Relaxed point defects in Ba2AgBiO6 (Fm-3m)

Each is one defect in a periodic cell, named by the atoms that it adds and removes. Nearby atoms may have rearranged, and its site needn't be the most stable one. Unless it was free, the lattice is the bulk crystal's, which may come from another functional.

One O vacancy (Ag6Ba12Bi6O35), relaxed in r2SCAN+rVV10:
59
Lattice="8.3996 -4.1998 4.1998 8.3996 4.1998 -4.1998 -4.1998 4.1998 8.3996" pbc="T T T"
Bi 8.393 4.195 -4.195
Ba 6.285 2.054 -2.054
O 8.69 4.21 -2.134
Ba 10.515 2.013 -2.013
O 6.303 4.181 -0.082
Ag 4.07 -0.003 0.003
Bi 8.415 -0.007 0.007
O 10.505 0.013 -0.013
Ag 12.618 -0.003 0.003
O 4.106 2.055 -0.008
O 8.404 2.096 0.001
O 12.657 2.102 -0.016
Bi 4.204 4.186 -0.002
Ag 8.436 4.192 -0.009
O 6.39 -0.058 0.058
O 14.772 -0.067 0.067
Ba 10.516 -2.017 2.017
Ba 6.323 6.208 2.008
Ba 6.301 -2.072 2.072
O 4.019 -0.005 2.056
O 8.503 0 2.12
O 12.571 0 2.112
Ba 6.327 2.081 2.106
Ba 10.508 2.122 2.127
O 4.263 4.19 2.099
O 8.36 4.207 2.129
Ba 2.123 2.192 2.191
O 6.298 -0.013 4.093
O 8.583 -2.118 4.183
Bi 4.198 -0.009 4.185
Ag 8.432 -0.005 4.2
O 0.063 2.101 4.21
O 4.161 2.071 4.193
O 8.461 2.114 4.219
O 12.593 2.111 4.21
O 6.32 4.067 4.238
Bi 0.004 4.202 4.214
Ag 4.236 4.209 4.208
Bi 8.398 4.215 4.209
O 2.103 4.282 4.219
O 10.498 4.307 4.213
O 4.49 6.334 4.189
O 2.121 -0.039 4.332
O 10.529 0.052 4.28
Ba 6.287 -2.079 6.299
O 4.261 -0.019 6.285
O 8.393 -0.01 6.289
Ba 2.127 2.094 6.318
Ba 6.308 2.073 6.278
Ba 10.487 2.1 6.278
O -0.094 4.207 6.345
O 4.204 4.199 6.304
O 8.457 4.216 6.298
O 6.329 -0.08 8.347
Ag 4.232 0 8.405
O -0.181 2.143 8.404
O 4.303 2.08 8.399
O 8.371 2.088 8.399
O 4.383 0.017 10.518
